Relaxed point defects in Sn5ZrZnO13 (C2/m)

Each is one defect in a periodic cell, named by the atoms that it adds and removes. Nearby atoms may have rearranged, and its site needn't be the most stable one. Unless it was free, the lattice is the bulk crystal's, which may come from another functional.

O in place of one Zr atom (O105Sn40Zn8Zr7, charge -1, atomic moments summing to 0.9 μB), loosely relaxed in r2SCAN:
160
Lattice="-0.4935 -6.4234 6.7623 0.4935 -6.4234 -6.7623 22.7428 -1.6059 0.0767" pbc="T T T"
Zn 11.829 -6.546 -5.951
Sn 14.721 -8.039 -5.577
O 12.717 -8.086 -5.512
O 16.777 -8.023 -5.439
Sn 18.088 -6.422 -5.356
O 19.382 -8.033 -5.262
Sn 21.434 -8.029 -5.106
O 0.738 -6.419 -5.026
Sn 2.036 -8.031 -4.93
O 10.135 -6.184 -4.864
Sn 2.057 -4.812 -4.928
O 3.328 -6.429 -4.837
Sn 5.385 -6.42 -4.677
O 7.344 -6.58 -4.553
Zr 8.625 -7.994 -4.492
O 14.673 -9.668 -4.291
O 14.633 -6.392 -4.301
O 21.331 -9.636 -3.794
O 21.332 -6.422 -3.794
O 5.21 -8.048 -3.351
O 5.242 -4.819 -3.364
O 17.946 -9.638 -3.291
O 17.956 -6.418 -3.292
O 1.877 -8.032 -2.861
O 1.872 -4.818 -2.863
O 8.756 -7.99 -2.404
O 8.769 -4.831 -2.356
O 13.11 -11.223 -2.278
O 13.097 -4.819 -2.255
O 8.613 -11.227 -2.238
Zr 14.467 -9.636 -2.239
O 13.123 -8.044 -2.221
O 15.799 -8.017 -2.16
Zr 14.427 -6.417 -2.24
Zr 14.402 -3.202 -2.225
O 15.787 -11.269 -2.127
O 15.781 -4.801 -2.147
Sn 17.822 -11.244 -1.976
Sn 17.831 -8.026 -1.982
Sn 17.816 -4.814 -1.977
O 19.879 -11.241 -1.819
O 19.883 -8.03 -1.82
O 19.876 -4.818 -1.814
Sn 21.181 -9.637 -1.726
Sn 21.18 -6.422 -1.726
Sn 21.175 -3.212 -1.725
O 22.48 -11.243 -1.629
O 22.479 -8.03 -1.631
O 22.478 -4.816 -1.632
Sn 1.793 -9.636 -1.547
Sn 1.791 -6.423 -1.55
Sn 1.791 -3.215 -1.549
O 3.846 -9.64 -1.389
O 3.835 -6.415 -1.388
O 3.832 -3.229 -1.385
Sn 5.138 -11.245 -1.289
Zn 11.505 -11.222 -1.284
Sn 5.131 -8.023 -1.29
Sn 5.155 -4.824 -1.305
Sn 5.129 -1.62 -1.295
O 6.479 -9.637 -1.183
O 6.46 -6.44 -1.223
Zn 11.505 -4.802 -1.189
O 6.45 -3.214 -1.218
Sn 8.516 -9.539 -1.108
Zn 11.575 -8.068 -1.106
Sn 8.537 -6.373 -1.113
Sn 8.52 -3.283 -1.111
O 10.582 -3.131 -0.868
O 10.578 -6.445 -0.774
O 17.745 -12.85 -0.658
O 10.511 -9.674 -0.725
O 17.74 -9.632 -0.662
O 17.741 -6.424 -0.661
O 17.738 -3.207 -0.659
O 1.684 -11.242 -0.238
O 1.689 -8.03 -0.238
O 14.376 -6.419 -0.152
O 1.67 -4.82 -0.237
O 1.677 -1.608 -0.237
O 14.296 -12.867 -0.143
O 14.388 -9.638 -0.148
O 14.337 -3.197 -0.144
O 8.447 -7.999 0.211
O 8.419 -1.649 0.204
O 21.037 -12.847 0.343
O 21.037 -9.636 0.342
O 21.038 -6.425 0.343
O 8.388 -4.823 0.284
O 21.036 -3.211 0.344
O 8.43 -11.351 0.41
O 4.952 -11.244 0.753
O 12.18 -11.231 0.835
O 4.946 -8.014 0.758
O 5.003 -4.822 0.773
O 4.921 -1.628 0.754
O 12.225 -8.032 0.868
O 12.179 -4.818 0.884
Sn 14.231 -11.241 1.137
Sn 14.242 -8.027 1.145
Sn 14.21 -4.817 1.14
Zn 11.111 -3.196 1.158
O 16.289 -11.24 1.316
O 16.288 -8.032 1.338
Zn 11.171 -6.445 1.288
O 16.28 -4.823 1.314
Zn 11.246 -9.658 1.428
Sn 17.598 -9.636 1.404
Sn 17.589 -6.422 1.404
Sn 17.58 -3.214 1.405
O 18.897 -11.241 1.494
O 18.893 -8.027 1.493
O 18.889 -4.815 1.495
O 9.144 -11.375 1.626
Sn 20.951 -11.241 1.656
O 0.257 -9.63 1.737
Sn 20.945 -8.031 1.656
O 0.251 -6.436 1.74
Sn 20.937 -4.818 1.655
O 0.239 -3.216 1.739
Sn 1.583 -8.032 1.836
Sn 1.545 -4.827 1.833
O 2.865 -9.638 1.926
O 2.858 -6.414 1.932
O 2.825 -3.222 1.926
Sn 4.953 -9.643 2.087
Sn 4.937 -6.431 2.095
Sn 4.874 -3.213 2.087
O 6.925 -9.513 2.178
Zr 8.278 -8.15 2.289
O 6.974 -6.431 2.304
Zr 8.341 -4.826 2.345
O 6.911 -3.192 2.289
O 9.596 -3.184 2.337
O 14.049 -9.643 2.444
O 14.079 -6.422 2.449
O 9.669 -6.321 2.434
O 10.094 -9.019 2.757
O 20.835 -9.636 2.968
O 20.838 -6.425 2.968
O 4.752 -8.023 3.411
O 4.786 -4.817 3.412
O 17.458 -9.634 3.47
O 17.459 -6.424 3.47
O 1.392 -8.03 3.903
O 1.386 -4.819 3.903
O 8.158 -8.065 4.384
Zn 10.628 -8.19 4.505
O 12.589 -8.024 4.455
Zr 13.906 -6.438 4.526
O 15.282 -8.028 4.609
Sn 17.323 -8.029 4.782
O 19.383 -8.029 4.944
Sn 20.684 -6.425 5.037
O 21.985 -8.031 5.131
Sn 1.298 -6.426 5.215
O 3.348 -6.426 5.371
Sn 8.009 -6.521 5.648
O 5.97 -6.422 5.575
O 10.083 -6.509 5.713

O in place of one Zr atom (O105Sn40Zn8Zr7, charge -3, atomic moments summing to 0.9 μB), loosely relaxed in r2SCAN:
160
Lattice="-0.4935 -6.4234 6.7623 0.4935 -6.4234 -6.7623 22.7428 -1.6059 0.0767" pbc="T T T"
Sn 14.728 -8.028 -5.569
O 12.744 -8.086 -5.548
O 16.795 -8.009 -5.45
Sn 18.086 -6.41 -5.352
O 19.388 -8.023 -5.252
Sn 21.438 -8.021 -5.108
O 0.736 -6.419 -5.033
Sn 2.066 -8.025 -4.937
O 3.331 -6.414 -4.851
O 10.319 -6.363 -4.889
Sn 5.423 -6.417 -4.684
O 7.363 -6.612 -4.485
Zr 8.771 -7.914 -4.397
O 14.778 -9.629 -4.262
O 14.653 -6.378 -4.287
O 21.332 -9.626 -3.794
O 21.329 -6.412 -3.797
O 10.534 -6.583 -3.558
O 5.151 -8.04 -3.372
O 5.21 -4.814 -3.375
O 17.95 -9.623 -3.284
O 17.958 -6.403 -3.288
O 1.852 -8.022 -2.872
O 1.849 -4.809 -2.875
O 13.141 -11.208 -2.267
O 8.604 -8.089 -2.306
O 8.9 -4.825 -2.312
O 12.999 -4.806 -2.308
Zr 14.466 -9.616 -2.229
O 13.127 -8.041 -2.225
Zr 14.349 -6.384 -2.23
Zr 14.313 -3.201 -2.209
O 15.802 -11.254 -2.104
O 15.79 -7.971 -2.133
O 15.745 -4.787 -2.128
Sn 17.816 -11.233 -1.972
Sn 17.806 -8.009 -1.976
Zn 10.992 -4.806 -2.018
Sn 17.776 -4.803 -1.975
O 19.876 -11.232 -1.822
O 19.871 -8.02 -1.823
O 19.86 -4.809 -1.822
Sn 21.175 -9.624 -1.729
Sn 21.165 -6.41 -1.73
Sn 21.159 -3.205 -1.729
O 22.469 -11.233 -1.633
Sn 1.789 -9.63 -1.556
O 22.469 -8.017 -1.636
Sn 1.791 -6.414 -1.558
O 22.466 -4.807 -1.637
Sn 1.79 -3.205 -1.558
Zn 11.447 -11.18 -1.398
O 3.814 -9.641 -1.396
O 3.821 -6.409 -1.399
O 3.822 -3.216 -1.4
Sn 5.149 -11.239 -1.301
Sn 5.135 -8.027 -1.313
Sn 5.158 -4.814 -1.315
O 6.441 -3.205 -1.261
O 6.419 -9.629 -1.207
O 6.44 -6.428 -1.245
Zn 11.562 -7.995 -1.123
Sn 8.52 -6.421 -1.077
Sn 8.517 -3.223 -1.073
Sn 8.496 -9.671 -0.989
O 10.599 -3.153 -0.94
O 10.571 -9.611 -0.783
O 10.584 -6.377 -0.809
O 17.765 -12.84 -0.652
O 17.756 -9.619 -0.656
O 17.757 -6.407 -0.653
O 17.756 -3.203 -0.651
O 1.649 -4.81 -0.25
O 1.645 -11.236 -0.248
O 1.657 -8.02 -0.249
O 1.656 -1.601 -0.249
O 14.33 -12.852 -0.13
O 14.429 -9.614 -0.136
O 14.357 -6.394 -0.14
O 14.343 -3.2 -0.131
O 8.486 -11.254 0.243
O 8.31 -4.82 0.235
O 8.409 -1.612 0.232
O 21.03 -12.838 0.34
O 21.03 -9.624 0.338
O 8.451 -8.022 0.263
O 21.03 -6.413 0.34
O 21.025 -3.203 0.34
Zn 11.432 -12.942 0.683
O 4.928 -11.242 0.75
O 4.903 -8.008 0.736
O 4.899 -1.615 0.732
O 12.216 -11.194 0.815
O 4.978 -4.81 0.751
O 12.208 -8.01 0.878
Zn 11.129 -3.213 1
Sn 14.221 -11.218 1.15
Sn 14.213 -8.013 1.155
Zn 11.146 -6.363 1.187
O 12.212 -4.789 1.191
Sn 14.193 -4.804 1.179
O 16.295 -11.231 1.321
Zn 11.136 -9.657 1.309
O 16.29 -8.02 1.328
O 16.288 -4.812 1.31
Sn 17.581 -9.623 1.406
Sn 17.575 -6.412 1.41
Sn 17.575 -3.206 1.412
O 18.898 -11.226 1.497
O 18.893 -8.017 1.5
O 18.892 -4.808 1.512
Sn 20.948 -11.23 1.653
O 0.246 -9.622 1.729
Sn 20.944 -8.02 1.654
O 0.244 -6.42 1.729
Sn 20.941 -4.808 1.655
O 0.241 -3.202 1.73
Sn 1.563 -11.233 1.823
Sn 1.582 -8.018 1.825
Sn 1.559 -4.811 1.824
O 2.844 -9.632 1.908
O 2.847 -6.403 1.911
O 2.84 -3.216 1.908
Sn 4.942 -9.634 2.075
Sn 4.952 -6.423 2.082
Sn 4.94 -3.198 2.078
O 6.887 -9.475 2.25
Zr 8.294 -8.16 2.335
O 6.956 -6.437 2.265
Zr 8.342 -4.797 2.326
O 6.946 -3.16 2.254
O 9.624 -3.191 2.255
O 9.641 -6.37 2.361
O 14.088 -9.623 2.466
O 14.185 -6.433 2.48
O 10.083 -9.153 2.802
O 20.832 -9.625 2.965
O 20.839 -6.415 2.967
O 4.673 -8.013 3.387
O 4.753 -4.808 3.387
O 17.456 -9.626 3.474
O 17.46 -6.418 3.478
O 1.363 -8.023 3.889
O 1.352 -4.811 3.889
O 8.16 -7.985 4.433
O 12.586 -7.993 4.444
O 8.164 -4.795 4.387
Zn 10.595 -8.133 4.484
Zr 13.908 -6.428 4.535
O 15.271 -8.043 4.647
Sn 17.296 -8.023 4.788
O 19.371 -8.02 4.94
Sn 20.677 -6.419 5.034
O 21.972 -8.026 5.128
Sn 1.294 -6.417 5.205
Sn 4.646 -8.025 5.446
O 3.322 -6.411 5.362
O 5.935 -6.424 5.522
O 10.146 -6.498 5.637
Sn 8.017 -6.388 5.749

O in place of one Zr atom (O105Sn40Zn8Zr7, charge +1, atomic moments summing to 0.8 μB), loosely relaxed in r2SCAN:
160
Lattice="-0.4935 -6.4234 6.7623 0.4935 -6.4234 -6.7623 22.7428 -1.6059 0.0767" pbc="T T T"
O 12.646 -8.047 -5.882
Sn 14.723 -8.03 -5.659
Zn 11.761 -6.39 -5.671
O 16.763 -8.025 -5.46
Sn 18.094 -6.426 -5.378
O 19.378 -8.033 -5.287
Sn 21.431 -8.03 -5.114
O 0.74 -6.424 -5.022
Sn 2.032 -8.032 -4.926
Sn 2.039 -4.819 -4.926
O 3.336 -6.43 -4.831
Sn 5.378 -6.415 -4.659
O 10.117 -5.987 -4.593
O 7.362 -6.522 -4.509
O 14.559 -9.628 -4.362
Zr 8.577 -7.988 -4.425
O 14.524 -6.413 -4.375
O 21.328 -9.636 -3.802
O 21.328 -6.424 -3.802
O 17.938 -9.636 -3.314
O 5.266 -8.048 -3.335
O 17.945 -6.422 -3.316
O 5.248 -4.818 -3.339
O 1.905 -8.033 -2.855
O 1.901 -4.818 -2.856
O 8.733 -7.958 -2.358
O 8.755 -4.815 -2.358
O 13.118 -11.237 -2.346
Zr 14.461 -9.63 -2.289
O 13.101 -8.027 -2.31
Zr 14.451 -6.42 -2.291
O 13.107 -4.816 -2.309
O 8.643 -11.239 -2.214
O 15.786 -11.241 -2.188
O 15.788 -8.019 -2.206
O 15.788 -4.817 -2.203
Sn 17.838 -11.241 -1.999
Sn 17.837 -8.028 -2.002
Sn 17.837 -4.817 -2.001
O 19.884 -11.243 -1.826
O 19.883 -8.03 -1.827
O 19.883 -4.817 -1.824
Sn 21.183 -9.637 -1.733
Sn 21.182 -6.424 -1.733
Sn 21.183 -3.211 -1.733
O 22.487 -11.242 -1.635
O 22.484 -8.031 -1.636
O 22.484 -4.818 -1.637
Sn 1.793 -9.637 -1.544
Sn 1.786 -6.425 -1.546
Sn 1.786 -3.213 -1.546
O 3.863 -9.643 -1.379
O 3.846 -6.423 -1.37
O 3.847 -3.216 -1.366
Sn 5.149 -11.244 -1.271
Zn 11.556 -11.224 -1.308
Sn 5.125 -8.029 -1.278
Sn 5.127 -4.819 -1.285
Sn 5.128 -1.611 -1.277
O 6.503 -9.636 -1.168
Zn 11.568 -7.99 -1.212
O 6.471 -6.421 -1.211
Zn 11.612 -4.818 -1.163
O 6.475 -3.215 -1.199
Sn 8.529 -9.54 -1.092
Sn 8.495 -6.41 -1.009
Sn 8.5 -3.221 -1.002
O 10.552 -9.624 -0.86
O 10.537 -6.394 -0.811
O 10.537 -3.245 -0.803
O 17.717 -12.848 -0.684
O 17.718 -9.633 -0.685
O 17.715 -6.423 -0.685
O 17.714 -3.211 -0.685
O 14.324 -12.858 -0.203
O 1.704 -11.243 -0.233
O 14.342 -9.62 -0.204
O 1.706 -8.031 -0.234
O 14.309 -6.42 -0.201
O 1.697 -4.819 -0.234
O 14.307 -3.21 -0.2
O 1.703 -1.607 -0.233
O 21.041 -12.848 0.337
O 21.039 -9.636 0.336
O 8.457 -8.029 0.266
O 21.041 -6.424 0.336
O 8.4 -4.817 0.302
O 21.04 -3.212 0.336
O 8.488 -1.591 0.285
O 8.661 -11.255 0.437
O 4.972 -11.243 0.771
O 12.232 -11.219 0.754
O 4.986 -8.017 0.776
O 5.028 -4.822 0.789
O 4.989 -1.627 0.779
O 12.17 -8.015 0.859
O 12.174 -4.815 0.89
Sn 14.26 -11.237 1.085
Sn 14.239 -8.025 1.101
Sn 14.227 -4.815 1.107
Zn 11.241 -9.642 1.16
O 16.283 -11.241 1.3
O 16.276 -8.03 1.303
Zn 11.16 -6.414 1.283
O 16.267 -4.817 1.297
Zn 11.142 -3.228 1.301
Sn 17.602 -9.632 1.384
Sn 17.59 -6.421 1.384
Sn 17.587 -3.211 1.383
O 18.888 -11.241 1.472
O 18.886 -8.025 1.475
O 18.88 -4.816 1.474
Sn 20.942 -11.242 1.648
Sn 20.938 -8.03 1.648
Sn 20.934 -4.818 1.647
O 0.25 -9.635 1.74
O 0.247 -6.429 1.739
O 0.243 -3.214 1.739
O 8.847 -11.298 1.839
Sn 1.55 -8.029 1.837
Sn 1.535 -4.823 1.835
O 2.845 -9.634 1.931
O 2.851 -6.417 1.934
O 2.836 -3.221 1.933
Sn 4.885 -9.646 2.102
Sn 4.899 -6.428 2.106
Sn 4.868 -3.219 2.105
O 6.869 -9.543 2.25
O 9.698 -9.844 2.253
Zr 8.159 -8.153 2.339
O 6.964 -6.452 2.307
O 6.936 -3.219 2.307
O 14.038 -9.637 2.389
O 9.627 -6.447 2.402
O 14.063 -6.428 2.399
Zr 8.36 -4.85 2.385
O 9.598 -3.201 2.404
O 20.834 -9.636 2.96
O 20.837 -6.424 2.96
O 17.451 -9.635 3.447
O 4.772 -8.019 3.43
O 17.447 -6.422 3.448
O 4.821 -4.822 3.429
O 1.415 -8.029 3.908
O 1.412 -4.819 3.908
O 8.228 -8.096 4.418
Zr 13.96 -9.636 4.472
O 12.609 -8.03 4.454
Zr 13.962 -6.426 4.473
O 15.294 -8.032 4.559
Sn 17.343 -8.029 4.76
O 19.39 -8.029 4.936
Sn 20.693 -6.425 5.03
O 21.994 -8.03 5.126
Sn 1.301 -6.424 5.218
O 3.371 -6.422 5.387
Zn 11.072 -8.081 5.544
O 6.012 -6.425 5.603
Sn 8.04 -6.513 5.669
O 10.072 -6.43 5.883

O in place of one Sn atom (O105Sn39Zn8Zr8, charge -2), loosely relaxed in r2SCAN:
160
Lattice="-0.4935 -6.4234 6.7623 0.4935 -6.4234 -6.7623 22.7428 -1.6059 0.0767" pbc="T T T"
O 12.709 -8.007 -5.861
Sn 14.725 -8.008 -5.585
Zn 11.678 -6.408 -5.521
O 16.786 -8.017 -5.433
O 19.387 -8.02 -5.264
Sn 18.082 -6.415 -5.348
Sn 21.439 -8.031 -5.115
O 0.74 -6.433 -5.056
Sn 2.054 -8.043 -4.96
O 3.343 -6.442 -4.901
Sn 5.421 -6.45 -4.718
O 7.449 -6.458 -4.499
Zr 8.812 -8.06 -4.42
O 10.163 -6.457 -4.404
O 14.662 -9.575 -4.252
O 14.569 -6.409 -4.268
O 21.327 -9.635 -3.804
O 21.324 -6.426 -3.805
O 5.245 -8.061 -3.436
O 5.192 -4.845 -3.432
O 17.936 -9.613 -3.279
O 17.921 -6.418 -3.28
O 1.847 -8.045 -2.902
O 1.859 -4.827 -2.899
O 9.154 -4.596 -2.488
O 9.117 -8.242 -2.443
O 12.978 -4.787 -2.296
O 13.126 -11.259 -2.237
Zr 14.341 -9.593 -2.205
O 12.931 -7.997 -2.229
Zr 14.298 -6.405 -2.187
Zr 14.386 -3.206 -2.208
O 15.783 -11.164 -2.109
O 15.711 -7.986 -2.099
O 15.727 -4.83 -2.109
Sn 17.815 -11.221 -1.966
Sn 17.771 -8.016 -1.963
Sn 17.782 -4.816 -1.966
Zn 11.071 -4.724 -1.939
O 19.873 -11.244 -1.826
O 19.854 -8.029 -1.824
O 19.86 -4.817 -1.827
Sn 21.168 -9.634 -1.735
Zn 10.999 -7.963 -1.739
Sn 21.158 -6.425 -1.735
Sn 21.177 -3.221 -1.734
O 22.477 -11.243 -1.647
Sn 1.81 -9.641 -1.578
O 22.464 -8.029 -1.647
Sn 1.784 -6.438 -1.578
O 22.474 -4.826 -1.648
Sn 1.81 -3.229 -1.58
Sn 5.148 -11.257 -1.356
O 6.468 -9.684 -1.399
O 3.852 -9.631 -1.415
O 3.789 -6.463 -1.414
O 3.866 -3.248 -1.431
Sn 5.223 -8.021 -1.339
O 6.416 -6.434 -1.29
Sn 5.179 -4.888 -1.348
O 6.506 -3.266 -1.27
Sn 8.573 -3.194 -1.177
Zn 11.571 -11.217 -1.148
Sn 8.524 -9.648 -1.087
O 10.599 -9.624 -0.772
O 10.641 -3.149 -0.838
O 17.735 -12.835 -0.653
O 10.536 -6.235 -0.668
O 17.747 -9.619 -0.645
O 17.735 -6.414 -0.644
O 17.75 -3.213 -0.646
O 9.031 -6.113 -0.477
O 1.677 -11.252 -0.271
O 1.636 -8.047 -0.267
O 1.656 -4.824 -0.268
O 1.676 -1.625 -0.271
O 14.392 -12.829 -0.118
O 14.342 -9.617 -0.121
O 14.321 -6.389 -0.114
O 14.332 -3.205 -0.119
O 8.394 -11.293 0.211
O 8.734 -4.863 0.164
O 8.412 -1.652 0.21
O 21.028 -12.849 0.332
O 21.023 -9.636 0.335
O 8.199 -8.323 0.299
O 21.02 -6.425 0.335
O 21.025 -3.215 0.334
O 5.017 -11.263 0.715
O 4.996 -8.077 0.74
O 4.961 -4.826 0.725
O 5.012 -1.634 0.713
O 12.209 -11.224 0.919
O 12.237 -7.985 1.107
Zn 11.197 -3.247 1.105
Sn 14.227 -11.227 1.183
Zn 11.188 -9.555 1.166
Sn 14.225 -8.011 1.185
Sn 14.234 -4.793 1.211
O 16.288 -11.235 1.339
O 16.291 -8.027 1.315
Zn 11.247 -6.388 1.298
O 12.253 -4.797 1.269
O 16.295 -4.798 1.328
Sn 17.585 -9.629 1.418
Sn 17.578 -6.417 1.422
Sn 17.592 -3.202 1.419
O 18.891 -11.236 1.503
O 18.887 -8.022 1.522
O 18.889 -4.815 1.52
Sn 20.944 -11.243 1.648
Sn 20.941 -8.03 1.649
Sn 20.943 -4.82 1.65
O 0.243 -9.649 1.715
O 0.243 -6.431 1.72
O 0.244 -3.224 1.712
Sn 1.565 -11.254 1.802
Sn 1.555 -8.042 1.798
Sn 1.565 -4.829 1.8
O 2.842 -9.646 1.877
O 2.846 -6.444 1.873
O 2.846 -3.224 1.88
Sn 4.925 -6.447 2.02
Sn 4.924 -3.241 2.045
Sn 4.914 -9.664 2.055
Zr 8.296 -8.056 2.188
O 6.945 -6.392 2.199
O 6.962 -3.266 2.21
O 9.635 -3.268 2.2
Zr 8.306 -11.249 2.313
O 9.665 -9.636 2.274
O 9.633 -6.457 2.324
O 6.916 -9.715 2.381
Zr 8.354 -4.866 2.364
O 14.153 -9.638 2.496
O 14.26 -6.416 2.509
O 20.837 -9.638 2.959
O 20.839 -6.426 2.962
O 4.734 -4.855 3.342
O 4.762 -8.043 3.358
O 17.441 -9.637 3.484
O 17.429 -6.415 3.488
O 1.384 -8.045 3.868
O 1.389 -4.83 3.871
O 8.183 -7.989 4.354
O 8.239 -4.856 4.39
O 12.654 -7.979 4.495
Zr 14.01 -6.399 4.549
O 15.302 -8.059 4.666
Sn 17.331 -8.029 4.8
O 19.386 -8.029 4.938
Sn 20.694 -6.425 5.029
O 21.988 -8.038 5.118
Sn 1.311 -6.439 5.186
O 3.351 -6.453 5.346
Sn 4.687 -8.068 5.418
O 5.964 -6.443 5.485
Zn 11.107 -7.969 5.581
Sn 8.027 -6.454 5.695
O 10.079 -6.401 5.97

O in place of one Sn atom (O105Sn39Zn8Zr8, charge -4), loosely relaxed in r2SCAN:
160
Lattice="-0.4935 -6.4234 6.7623 0.4935 -6.4234 -6.7623 22.7428 -1.6059 0.0767" pbc="T T T"
O 12.693 -8.023 -5.892
Sn 14.701 -8.026 -5.649
O 16.749 -8.019 -5.46
Zn 11.593 -6.444 -5.489
O 19.369 -8.03 -5.302
Sn 21.443 -8.016 -5.131
O 3.244 -6.497 -5.072
Sn 1.94 -8.076 -4.958
O 0.733 -6.378 -5.027
O 4.507 -6.946 -4.715
Zr 8.474 -7.991 -4.417
O 10.122 -6.488 -4.352
O 7.513 -6.314 -4.444
Zr 8.792 -4.86 -4.389
O 14.578 -9.631 -4.341
O 14.58 -6.42 -4.341
O 21.313 -9.631 -3.822
O 21.277 -6.416 -3.819
O 17.931 -9.63 -3.323
O 17.939 -6.42 -3.321
O 5.106 -4.654 -3.262
O 5.742 -8.267 -3.185
O 1.831 -8.013 -2.897
O 1.885 -4.821 -2.88
O 13.114 -11.236 -2.277
Zr 14.44 -9.632 -2.272
O 8.717 -8.035 -2.322
O 13.12 -8.025 -2.299
Zr 14.436 -6.417 -2.272
O 8.786 -4.805 -2.298
O 13.113 -4.81 -2.281
O 15.79 -11.238 -2.197
O 15.787 -8.022 -2.187
O 15.788 -4.813 -2.196
Sn 17.836 -11.236 -2.008
Sn 17.834 -8.026 -2.006
Sn 17.834 -4.812 -2.007
O 19.879 -11.23 -1.842
O 19.877 -8.03 -1.843
O 19.875 -4.808 -1.831
O 22.489 -11.239 -1.666
Sn 21.211 -9.628 -1.747
O 22.49 -8.017 -1.658
Sn 21.195 -6.42 -1.749
O 22.485 -4.825 -1.673
Sn 1.828 -9.625 -1.568
Sn 1.838 -6.423 -1.559
Sn 1.823 -3.207 -1.566
O 3.836 -9.588 -1.49
O 3.857 -6.461 -1.373
Sn 5.143 -11.227 -1.255
Sn 5.227 -8.045 -1.292
Zn 11.51 -8.03 -1.277
Sn 5.143 -4.803 -1.315
O 3.81 -3.163 -1.266
O 6.531 -3.243 -1.276
Sn 5.201 -1.618 -1.275
Zn 11.538 -11.256 -1.19
Zn 11.511 -4.796 -1.233
O 6.53 -9.682 -1.062
O 6.492 -6.391 -1.122
Sn 8.532 -9.636 -1.025
Sn 8.515 -6.422 -1.043
Sn 8.52 -3.208 -1.013
O 10.598 -9.634 -0.809
O 10.593 -6.423 -0.825
O 10.585 -3.187 -0.794
O 17.712 -12.841 -0.689
O 17.707 -9.631 -0.689
O 17.709 -6.419 -0.689
O 17.701 -3.206 -0.689
O 1.639 -11.226 -0.259
O 1.625 -8.021 -0.261
O 1.652 -4.819 -0.252
O 1.56 -1.615 -0.263
O 14.355 -12.844 -0.189
O 14.355 -9.638 -0.19
O 14.351 -6.416 -0.189
O 14.356 -3.205 -0.19
O 21.001 -12.836 0.314
O 8.539 -11.24 0.283
O 21.011 -9.628 0.317
O 8.516 -8.018 0.279
O 20.988 -6.423 0.313
O 8.535 -4.83 0.279
O 21.029 -3.211 0.322
O 8.445 -1.602 0.284
O 4.857 -11.095 0.673
O 5.36 -1.787 0.703
O 5.028 -8.023 0.783
O 12.21 -8.034 0.841
O 4.96 -4.823 0.776
O 12.189 -11.262 0.883
O 12.184 -4.798 0.87
Sn 14.207 -11.239 1.113
Sn 14.212 -8.028 1.106
Sn 14.197 -4.809 1.109
Zn 11.158 -9.632 1.236
Zn 11.16 -6.433 1.2
O 16.258 -11.238 1.302
O 16.256 -8.026 1.301
O 16.249 -4.815 1.301
Zn 11.111 -3.185 1.254
Sn 17.585 -12.841 1.378
Sn 17.58 -9.632 1.377
Sn 17.573 -6.42 1.376
Sn 17.566 -3.204 1.376
O 18.875 -11.234 1.462
O 18.87 -8.025 1.46
O 18.859 -4.808 1.461
Sn 20.945 -11.235 1.635
Sn 20.944 -8.024 1.632
Sn 20.914 -4.821 1.631
O 0.223 -9.617 1.731
O 0.233 -6.407 1.724
O 0.198 -3.266 1.728
Sn 1.604 -11.176 1.82
Sn 1.554 -8.005 1.819
Sn 1.596 -4.826 1.823
O 2.821 -9.567 1.901
O 2.852 -6.426 1.911
O 2.811 -3.183 1.918
Sn 4.936 -9.74 2.096
Sn 4.959 -6.425 2.099
Sn 4.905 -3.135 2.108
O 6.989 -3.374 2.247
O 7.01 -9.616 2.282
O 7.019 -6.42 2.277
O 9.717 -9.6 2.421
O 14.075 -9.632 2.419
Zr 8.323 -8.047 2.372
O 9.727 -6.452 2.412
O 14.07 -6.42 2.415
Zr 8.405 -4.801 2.377
O 9.644 -3.172 2.406
O 20.797 -9.627 2.944
O 20.774 -6.423 2.943
O 17.441 -9.63 3.44
O 4.802 -8.023 3.406
O 17.443 -6.419 3.44
O 4.752 -4.83 3.411
O 1.348 -8.017 3.886
O 1.37 -4.82 3.885
Zr 13.947 -9.63 4.49
O 8.247 -8.02 4.455
O 12.626 -8.023 4.474
Zr 13.947 -6.418 4.488
O 8.27 -4.826 4.457
O 15.297 -8.023 4.565
Sn 17.343 -8.025 4.756
O 19.383 -8.029 4.934
Sn 20.717 -9.631 5.017
Sn 20.705 -6.417 5.015
O 21.991 -8.017 5.102
Sn 1.333 -6.423 5.214
O 3.352 -6.455 5.378
Zn 11.051 -8.014 5.55
O 5.999 -6.4 5.492
Sn 8.01 -6.421 5.749
O 10.083 -6.43 5.974
